Relaxed structures: Ia-3 AgSbF6(100) on P42/mnm SnO2(100)

1 cell of AgSbF6(100) on 6 of SnO2(100), with [010] along [010]; the film is strained by +0.3% and −0.9% in the plane and +0.5% along its normal. The learned potential PET-MAD placed the film on the substrate, for up to three pairs of terminations. DFT then relaxed up to 6 Å on each side of the interface, with the rest of the substrate held and the rest of the film rigid, and the same atoms of each slab alone.

The interface (16 Ag, 96 F, 96 O, 16 Sb and 48 Sn atoms), relaxed in r2SCAN+rVV10:
272
Lattice="0 9.5039 0 -9.6145 0 0 0 0 51.84" pbc="T T F"
O -6.41 1.725 6.751
O -3.206 1.725 6.751
O -0.001 1.725 6.751
O -6.41 6.477 6.751
O -3.206 6.477 6.751
O -0.001 6.477 6.751
Sn -8.013 2.321 7.785
Sn -4.808 2.321 7.785
Sn -1.603 2.321 7.785
Sn -8.013 7.073 7.785
Sn -4.808 7.073 7.785
Sn -1.603 7.073 7.785
O -6.41 3.425 8.644
O -3.205 3.425 8.644
O 0 3.425 8.644
O -6.41 8.177 8.644
O -3.205 8.177 8.644
O 0 8.177 8.644
O -8.013 0.973 9.302
O -4.809 0.973 9.302
O -1.604 0.973 9.302
O -8.013 5.725 9.302
O -4.809 5.725 9.302
O -1.604 5.725 9.302
Sn -6.411 0.005 10.187
Sn -3.206 0.005 10.187
Sn -0.001 0.005 10.187
Sn -6.411 4.757 10.187
Sn -3.206 4.757 10.187
Sn -0.001 4.757 10.187
O -8.013 3.822 11.095
O -4.809 3.822 11.095
O -1.604 3.822 11.095
O -8.013 8.574 11.095
O -4.809 8.574 11.095
O -1.604 8.574 11.095
O -6.41 1.451 11.646
O -3.205 1.451 11.646
O 0 1.451 11.646
O -6.41 6.203 11.646
O -3.205 6.203 11.646
O 0 6.203 11.646
Sn -8.012 2.376 12.559
Sn -4.807 2.376 12.559
Sn -1.602 2.376 12.559
Sn -8.012 7.128 12.559
Sn -4.807 7.128 12.559
Sn -1.602 7.128 12.559
O -6.41 3.3 13.482
O -3.205 3.3 13.482
O 0 3.3 13.482
O -6.41 8.052 13.482
O -3.205 8.052 13.482
O 0 8.052 13.482
O -8.012 0.923 14.011
O -4.807 0.923 14.011
O -1.602 0.923 14.011
O -8.012 5.676 14.011
O -4.807 5.676 14.011
O -1.602 5.676 14.011
Sn -6.41 0 14.935
Sn -3.205 0 14.935
Sn 0 0 14.935
Sn -6.41 4.752 14.935
Sn -3.205 4.752 14.935
Sn 0 4.752 14.935
O -8.012 3.828 15.858
O -4.807 3.828 15.858
O -1.602 3.828 15.858
O -8.012 8.58 15.858
O -4.807 8.58 15.858
O -1.602 8.58 15.858
O -6.41 1.452 16.387
O -3.205 1.452 16.387
O 0 1.452 16.387
O -6.41 6.204 16.387
O -3.205 6.204 16.387
O 0 6.204 16.387
Sn -8.012 2.376 17.311
Sn -4.807 2.376 17.311
Sn -1.602 2.376 17.311
Sn -8.012 7.128 17.311
Sn -4.807 7.128 17.311
Sn -1.602 7.128 17.311
O -6.41 3.3 18.234
O -3.205 3.3 18.234
O 0 3.3 18.234
O -6.41 8.052 18.234
O -3.205 8.052 18.234
O 0 8.052 18.234
O -8.012 0.923 18.763
O -4.807 0.923 18.763
O -1.602 0.923 18.763
O -8.012 5.676 18.763
O -4.807 5.676 18.763
O -1.602 5.676 18.763
Sn -6.41 0 19.687
Sn -3.205 0 19.687
Sn 0 0 19.687
Sn -6.41 4.752 19.687
Sn -3.205 4.752 19.687
Sn 0 4.752 19.687
O -8.012 3.824 20.593
O -4.809 3.819 20.58
O -1.599 3.814 20.575
O -8.013 8.56 20.597
O -4.808 8.562 20.588
O -1.602 8.566 20.584
O -9.604 1.438 21.164
O -3.207 1.423 21.171
O -6.415 1.452 21.152
O -9.609 6.179 21.171
O -6.413 6.179 21.169
O -3.208 6.165 21.188
Sn -4.82 2.401 22.05
Sn -1.592 2.384 22.037
Sn -1.594 7.14 22.048
Sn -8.005 2.409 22.076
Sn -8.011 7.117 22.089
Sn -4.821 7.133 22.064
O -6.403 3.395 22.944
O -3.191 3.385 22.86
O -0.011 3.38 22.928
O -6.416 8.128 22.919
O -3.205 8.122 22.896
O -0.001 8.128 22.922
O -8.006 1.074 23.611
O -4.83 1.093 23.607
O -1.601 1.09 23.63
O -1.573 5.844 23.627
O -7.996 5.816 23.688
O -4.835 5.843 23.662
Sn -3.199 4.749 24.334
Sn -9.601 9.467 24.439
Sn -3.237 9.488 24.377
Sn -9.593 4.68 24.493
Sn -6.42 9.435 24.467
Sn -6.395 4.641 24.58
O -1.636 8.752 25.35
O -8.029 3.907 25.44
O -4.691 3.91 25.357
O -1.656 4.031 25.402
O -8.028 8.794 25.442
O -4.792 8.753 25.379
Ag -2.967 2.735 26.857
F -6.261 5.383 27.139
F -9.482 6.037 27.327
Ag -2.174 7.954 27.273
F -0.974 1.332 27.362
F -3.631 0.465 27.528
F -5.474 2.267 27.64
F -4.439 7.169 27.796
F -9.162 8.713 27.917
F -1.191 3.947 28.128
F -3.809 4.648 28.055
F -6.25 9.269 28.094
F -8.163 1.771 28.324
Sb -5.225 5.712 28.72
Sb -9.609 0.737 28.907
Sb -4.977 0.9 28.85
F -1.985 6.461 28.91
Sb -0.395 5.39 29.033
F -8.427 4.428 29.342
F -6.641 6.775 29.375
F -3.638 2.086 29.53
F -1.56 9.296 29.486
F -5.865 4.195 29.654
F -4.321 9.001 29.945
F -0.594 2.175 29.994
F -9.301 6.866 29.985
F -6.121 1.417 30.267
F -4.218 6.142 30.277
F -8.622 0.126 30.411
F -1.208 4.772 30.631
Ag -2.634 7.779 31.239
Ag -7.436 3.136 31.263
Ag -7.527 7.726 31.418
Ag -2.414 2.854 31.487
F -1.326 0.121 32.306
F -3.939 1.274 32.306
F -8.744 4.872 32.306
F -6.134 6.026 32.307
F -9.257 2.138 32.657
F -4.447 4.008 32.656
F -0.819 6.891 32.655
F -5.625 8.757 32.657
F -6.477 1.783 33.157
F -1.669 4.364 33.154
F -3.593 6.535 33.156
F -8.405 9.114 33.154
Sb -0.228 5.451 33.75
Sb -5.037 0.695 33.751
Sb -0.229 0.696 33.751
Sb -5.035 5.449 33.751
F -1.671 1.784 34.343
F -6.474 4.361 34.346
F -8.402 6.537 34.344
F -3.595 9.112 34.345
F -4.447 2.135 34.844
F -9.254 4.008 34.843
F -5.625 6.89 34.844
F -0.821 8.76 34.845
F -6.134 0.12 35.196
F -8.747 1.275 35.195
F -3.94 4.872 35.196
F -1.324 6.027 35.196
Ag -7.439 3.073 36.158
Ag -2.633 3.072 36.159
Ag -7.441 7.826 36.158
Ag -2.633 7.824 36.16
F -3.937 0.12 37.123
F -1.326 1.274 37.123
F -6.133 4.873 37.122
F -8.746 6.026 37.123
F -5.626 2.139 37.472
F -0.817 4.005 37.473
F -4.449 6.89 37.474
F -9.254 8.76 37.472
F -8.4 1.783 37.973
F -3.597 4.362 37.971
F -1.669 6.535 37.974
F -6.476 9.116 37.971
Sb -5.035 0.699 38.567
Sb -0.228 0.697 38.568
Sb -5.036 5.448 38.568
Sb -0.23 5.447 38.567
F -3.594 1.785 39.161
F -8.402 4.36 39.162
F -6.478 6.536 39.16
F -1.667 9.113 39.162
F -0.818 2.138 39.661
F -5.628 4.008 39.662
F -9.254 6.887 39.661
F -4.447 8.76 39.66
F -8.747 0.12 40.013
F -6.131 1.275 40.012
F -1.326 4.872 40.012
F -3.939 6.027 40.012
Ag -7.61 2.942 40.926
Ag -2.849 3.256 40.872
Ag -2.416 7.641 40.875
Ag -7.285 7.94 40.929
F -1.409 0.068 41.931
F -3.839 1.322 41.931
F -8.737 4.664 42.177
F -6.142 6.218 42.167
F -4.551 4.156 42.333
F -0.711 6.736 42.338
F -9.242 2.015 42.498
F -5.631 8.881 42.481
F -1.728 4.251 42.747
F -3.536 6.633 42.74
F -6.354 1.86 42.753
F -8.513 9.037 42.77
Sb -4.868 0.833 43.447
Sb -0.392 0.553 43.456
Sb -0.34 5.288 43.52
Sb -4.928 5.604 43.515
F -1.713 1.687 44.131
F -3.553 9.2 44.126
F -6.401 4.615 44.243
F -8.481 6.278 44.249
F -4.393 2.339 44.459
F -0.873 8.55 44.46
F -9.42 3.84 44.646
F -5.476 7.047 44.637
Ag -7.342 2.698 44.904
F -3.843 4.929 44.868
F -1.431 5.955 44.873
Ag -7.556 8.19 44.935
F -6.054 0.443 44.951
F -8.839 0.943 44.971

The strained slab of Ia-3 AgSbF6(100) alone (16 Ag, 96 F and 16 Sb atoms), relaxed in r2SCAN+rVV10:
128
Lattice="0 9.5039 0 -9.6145 0 0 0 0 30.72" pbc="T T F"
Ag -2.742 2.791 6.528
Ag -2.46 8.303 6.544
F -3.998 0.538 6.553
F -1.202 1.055 6.566
F -6.177 5.055 6.649
F -8.643 6.039 6.642
F -0.658 3.94 6.891
F -4.54 7.146 6.89
F -5.653 2.432 7.062
F -9.16 8.664 7.066
F -3.634 4.696 7.3
F -1.574 6.387 7.291
F -8.336 1.784 7.418
F -6.475 9.31 7.407
Sb -0.11 5.387 8.003
Sb -5.093 5.706 8.008
Sb -0.045 0.653 8.074
Sb -5.152 0.936 8.065
F -3.669 1.969 8.733
F -1.527 9.122 8.743
F -8.326 4.355 8.753
F -6.486 6.746 8.756
F -0.804 2.104 9.037
F -4.388 8.988 9.023
F -5.489 4.261 9.183
F -9.332 6.834 9.175
F -1.31 4.778 9.358
F -3.891 6.315 9.362
F -8.637 0.17 9.59
F -6.17 1.415 9.586
Ag -2.457 3.054 10.59
Ag -7.216 3.333 10.623
Ag -7.614 7.742 10.631
Ag -2.753 8.047 10.596
F -1.293 0.219 11.504
F -3.906 1.371 11.505
F -8.712 4.97 11.505
F -6.101 6.123 11.505
F -9.224 2.236 11.856
F -4.415 4.106 11.854
F -0.786 6.988 11.854
F -5.592 8.854 11.855
F -6.444 1.88 12.355
F -1.636 4.461 12.353
F -3.561 6.632 12.354
F -8.372 9.211 12.352
Sb -5.004 0.792 12.949
Sb -0.197 0.794 12.95
Sb -5.003 5.546 12.949
Sb -0.195 5.548 12.948
F -1.638 1.882 13.542
F -6.441 4.458 13.544
F -8.369 6.635 13.543
F -3.562 9.209 13.544
F -4.414 2.233 14.043
F -9.222 4.106 14.042
F -5.593 6.987 14.043
F -0.788 8.858 14.044
F -6.101 0.218 14.394
F -8.714 1.373 14.393
F -3.907 4.97 14.395
F -1.291 6.124 14.394
Ag -7.407 3.171 15.357
Ag -2.601 3.17 15.357
Ag -7.408 7.923 15.356
Ag -2.6 7.921 15.359
F -3.905 0.218 16.321
F -1.294 1.371 16.322
F -6.101 4.971 16.321
F -8.713 6.123 16.322
F -5.593 2.236 16.67
F -0.785 4.102 16.672
F -4.417 6.988 16.672
F -9.222 8.858 16.671
F -8.368 1.88 17.171
F -3.565 4.459 17.169
F -1.637 6.632 17.172
F -6.443 9.213 17.169
Sb -5.002 0.796 17.765
Sb -0.195 0.794 17.766
Sb -5.004 5.546 17.766
Sb -0.197 5.544 17.766
F -3.562 1.883 18.359
F -8.37 4.457 18.36
F -6.446 6.634 18.359
F -1.634 9.21 18.361
F -0.786 2.235 18.86
F -5.595 4.106 18.86
F -9.222 6.984 18.86
F -4.414 8.858 18.858
F -8.715 0.218 19.211
F -6.099 1.372 19.211
F -1.294 4.97 19.211
F -3.907 6.125 19.21
Ag -7.577 3.039 20.125
Ag -2.817 3.354 20.071
Ag -2.383 7.739 20.074
Ag -7.252 8.038 20.127
F -1.376 0.165 21.129
F -3.807 1.419 21.13
F -8.704 4.761 21.376
F -6.11 6.316 21.365
F -4.518 4.254 21.531
F -0.679 6.834 21.537
F -9.21 2.112 21.697
F -5.598 8.978 21.679
F -1.695 4.349 21.946
F -3.503 6.73 21.939
F -6.321 1.957 21.951
F -8.48 9.134 21.969
Sb -4.836 0.93 22.646
Sb -0.359 0.651 22.654
Sb -0.307 5.385 22.719
Sb -4.896 5.701 22.714
F -1.68 1.785 23.33
F -3.521 9.297 23.324
F -6.369 4.712 23.442
F -8.448 6.376 23.448
F -4.36 2.436 23.657
F -0.841 8.648 23.658
F -9.387 3.937 23.845
F -5.443 7.144 23.836
F -6.022 0.541 24.149
Ag -7.309 2.795 24.102
F -3.81 5.026 24.067
F -1.399 6.053 24.072
Ag -7.524 8.287 24.134
F -8.806 1.041 24.17
